Relaxed surfaces of ZnMo3F20 (P-1)

Miller indices refer to the conventional cell with roughly a = 4.8 Å, b = 7.5 Å, c = 9.9 Å, alpha = 63.4°, beta = 91.4°, gamma = 89.2°. A slab's termination, or an adsorbate's site, needn't be the most stable one. Unless it was free, the lattice is the bulk crystal's, which may come from another functional.

A (100) slab (60 F, 9 Mo and 3 Zn atoms), relaxed in r2SCAN+rVV10+U with the first 44 atoms held:
72
Lattice="7.5389 0 0 -3.099 8.874 0 0 0 31.2104" pbc="T T F"
F 0.749 3.321 11.63
F 3.488 1.426 11.652
F 4.91 7.19 12.044
F 5.728 4.998 12.119
F 0.741 0.982 12.242
F 6.22 2.246 12.26
F 0.081 7.83 12.318
F 2.77 6.138 12.472
F 3.776 3.982 12.766
Mo 4.387 5.659 13.197
Mo 0.166 2.712 13.26
F 0.777 4.389 13.69
F 1.782 2.233 13.984
F 4.472 0.54 14.138
F -1.667 6.124 14.196
F 3.812 7.389 14.214
F -1.175 3.373 14.337
F -0.358 1.18 14.412
F 3.803 5.049 14.827
F 1.064 6.945 14.804
F -0.972 8.559 14.89
Mo 0.746 8.538 15.605
Zn 4.515 8.538 15.605
F 2.464 8.517 16.32
F 3.526 1.258 16.406
F 0.787 3.154 16.384
F 4.948 7.023 16.798
F 5.766 4.83 16.873
F 0.779 0.814 16.996
F 6.257 2.079 17.014
F 0.119 7.663 17.072
F 2.808 5.97 17.226
F 3.813 3.814 17.52
Mo 0.204 2.544 18.014
Mo 4.424 5.491 17.951
F 0.815 4.221 18.444
F 1.82 2.065 18.738
F 4.509 0.373 18.892
F -1.629 5.957 18.95
F 3.849 7.221 18.968
F 6.401 3.205 19.091
F -0.32 1.013 19.166
F 3.841 4.881 19.581
F 1.102 6.777 19.558
F 4.508 8.644 5.793
F 6.267 1.14 7.046
F 4.307 6.749 7.059
Mo 4.05 8.493 7.565
F 1.347 0.12 7.864
F 2.342 7.907 7.911
F 6.96 0.822 9.254
F 4.381 7.449 9.298
F 4.229 0.758 9.352
F 1.028 7.113 10.046
F -1.048 8.665 10.228
Mo 0.691 8.707 10.839
Zn 4.458 8.718 10.847
F 2.444 8.685 11.488
F -0.952 8.392 19.722
Mo 0.8 8.37 20.371
Zn 4.573 8.359 20.364
F 2.539 8.412 20.982
F 3.563 1.09 21.164
F 0.21 0.754 21.912
F 0.361 7.444 21.859
F -2.369 7.381 21.956
F 2.249 0.295 23.3
F 3.243 8.083 23.347
Mo -2.558 8.584 23.645
F 0.283 1.454 24.151
F -1.677 7.063 24.164
F 4.522 8.432 25.417

A (021) slab (100 F, 15 Mo and 5 Zn atoms), relaxed in r2SCAN+rVV10+U with the first 46 atoms held:
120
Lattice="4.7571 0 0 0.6154 17.7879 0 0 0 33.0278" pbc="T T F"
Mo 2.848 11.001 12.87
F 3.08 3.343 13.119
F 4.105 0.736 13.202
F 1.058 4.48 13.194
F 1.646 9.475 13.289
F 3.97 16.063 13.33
F 1.752 6.792 13.356
F 3.457 5.406 14.281
F 3.842 10.39 14.305
F 1.805 11.595 14.268
F 1.434 16.798 14.462
F 4.455 7.887 14.807
F 1.816 1.492 14.988
F 4.084 13.09 15.001
F 2.047 14.295 14.964
F 3.521 0.106 15.914
F 1.919 8.623 15.939
F 4.243 15.21 15.981
F 4.216 2.417 16.075
F 2.194 3.554 16.15
F 1.169 6.161 16.068
Mo 3.041 13.684 16.4
Mo 0.427 7.753 16.514
Zn 0.735 16.647 16.514
Mo 2.57 1.822 16.628
F 3.417 11.952 16.878
F 1.368 0.296 17.047
F 4.442 9.345 16.96
F 1.395 13.089 16.953
F 3.692 6.884 17.088
F 2.089 15.4 17.114
F 1.527 2.416 18.027
F 3.795 14.015 18.04
F 3.564 1.211 18.064
F 1.156 7.619 18.221
F 4.793 16.496 18.566
F 1.769 5.116 18.723
F 2.154 10.101 18.747
F 3.806 3.911 18.76
F 3.965 6.031 19.739
F 3.859 8.715 19.672
F 2.257 17.231 19.698
F 4.553 11.026 19.834
F 1.506 14.77 19.826
F 2.531 12.163 19.908
Mo 2.763 4.505 20.158
F 3.47 14.782 6.637
F 4.315 8.633 7.303
F 1.751 16.19 7.426
F 1.812 2.007 7.542
F 3.039 12.862 7.877
F 0.985 13.978 8.097
F 3.777 0.849 8.25
Mo 2.69 14.623 8.275
F 1.097 6.896 8.441
F 1.815 9.351 8.44
F 3.945 16.057 8.612
F 4.226 3.151 8.659
F 2.113 4.063 8.744
Mo 0.304 8.455 8.947
Zn 0.813 17.256 8.852
Mo 2.649 2.349 9.132
F 1.651 0.615 9.494
F 4.36 10.045 9.483
F 3.606 7.546 9.558
F 1.74 15.634 9.695
F 3.474 14.051 9.819
F 3.69 1.717 10.524
F 1.544 2.745 10.543
F 1.044 8.23 10.664
F 4.767 17.02 11.038
F 3.734 4.467 11.236
F 1.704 5.679 11.205
F 2.097 10.685 11.222
F 1.585 0.015 12.184
F 3.905 6.593 12.215
F 3.79 9.286 12.159
F 4.497 11.591 12.313
F 2.483 12.738 12.396
F 1.467 15.334 12.361
Mo 2.703 5.077 12.643
Zn 0.412 8.036 12.712
Mo 0.705 16.932 12.753
Zn 0.442 7.47 20.316
Mo 0.764 16.362 20.275
Mo 2.908 10.43 20.385
F 3.128 2.768 20.632
F 4.144 0.173 20.667
F 1.114 3.915 20.714
F 1.706 8.913 20.813
F 4.026 15.491 20.844
F 1.821 6.22 20.869
F 3.514 4.821 21.806
F 3.907 9.827 21.822
F 1.877 11.039 21.792
F 1.46 16.274 21.99
F 4.567 7.277 22.364
F 4.067 12.762 22.484
F 1.921 13.789 22.503
F 2.137 1.456 23.208
F 4.487 17.66 23.332
F 1.251 5.462 23.545
F 2.005 7.96 23.469
F 3.96 14.891 23.534
Mo 2.962 13.157 23.896
Mo 0.55 7.052 24.081
Zn 0.656 16.039 24.175
F 3.498 11.444 24.284
F 1.385 12.355 24.369
F 2.282 17.237 24.416
F 3.796 6.155 24.588
F 4.514 8.61 24.586
Mo 2.92 0.884 24.753
F 1.834 14.657 24.778
F 4.626 1.528 24.931
F 2.572 2.645 25.151
F 3.799 13.499 25.486
F 4.475 17.104 25.601
F 1.296 6.873 25.725
F 2.141 0.724 26.391

A (001) slab (60 F, 9 Mo and 3 Zn atoms), relaxed in r2SCAN+rVV10+U with the first 30 atoms held:
72
Lattice="4.7571 0 0 0.0596 7.5387 0 0 0 41.6252" pbc="T T F"
F 0.383 5.149 15.459
F 3.072 3.203 15.605
F 1.459 0.628 16.158
F 2.405 5.161 16.598
F 0.792 2.585 17.152
F 3.481 0.639 17.298
Mo 1.835 1.236 17.85
F 1.141 7.164 18.303
F 2.829 2.713 18.35
F 3.43 5.44 19.192
F 0.634 1.769 19.34
F 2.787 0.653 19.615
F 0.907 4.476 19.989
Zn 4.142 1.346 20.813
F 3.443 3.403 20.808
Mo 4.172 5.115 20.813
F 0.143 6.827 20.817
F 2.679 5.754 21.636
F 0.739 2.039 22.01
F 2.893 0.923 22.286
F 0.156 4.791 22.434
F 2.445 3.066 23.322
F 0.757 7.517 23.275
Mo 1.691 1.456 23.776
F 0.045 2.053 24.327
F 2.734 0.107 24.474
F 1.181 5.07 25.027
F 2.067 2.064 25.467
F 0.514 7.028 26.02
F 3.203 5.082 26.167
F 1.821 3.566 7.318
F 1.129 5.564 8.195
F 3.823 3.666 8.476
Mo 2.161 4.27 8.976
F 3.145 5.78 9.405
F 1.414 2.673 9.499
F 3.682 0.997 10.322
F 0.944 4.866 10.435
F 3.098 3.772 10.776
F 1.159 0.034 11.129
Mo 4.417 0.665 11.946
Zn 4.488 4.441 11.939
F 3.752 6.491 11.919
F 0.389 2.377 11.964
F 2.923 1.302 12.767
F 1.079 5.136 13.135
F 3.237 4.029 13.424
F 0.392 0.331 13.569
F 1.037 3.077 14.404
F 2.774 6.17 14.456
Mo 2.03 4.554 14.907
Mo 1.556 5.676 26.719
F 0.812 4.06 27.17
F 2.549 7.153 27.222
F 3.134 2.361 28.056
F 0.349 6.201 28.201
F 2.507 5.094 28.491
F 0.603 1.39 28.858
F 3.138 0.315 29.661
Mo 3.866 2.026 29.679
F 4.591 3.739 29.706
Zn 3.855 5.79 29.686
F 2.368 2.658 30.496
F 0.488 6.458 30.85
F 2.642 5.364 31.191
F 4.601 1.695 31.304
F 2.113 0.019 32.127
F 0.441 4.451 32.22
Mo 1.425 5.961 32.649
F 4.52 6.564 33.15
F 2.457 4.666 33.431
F 1.765 6.664 34.307
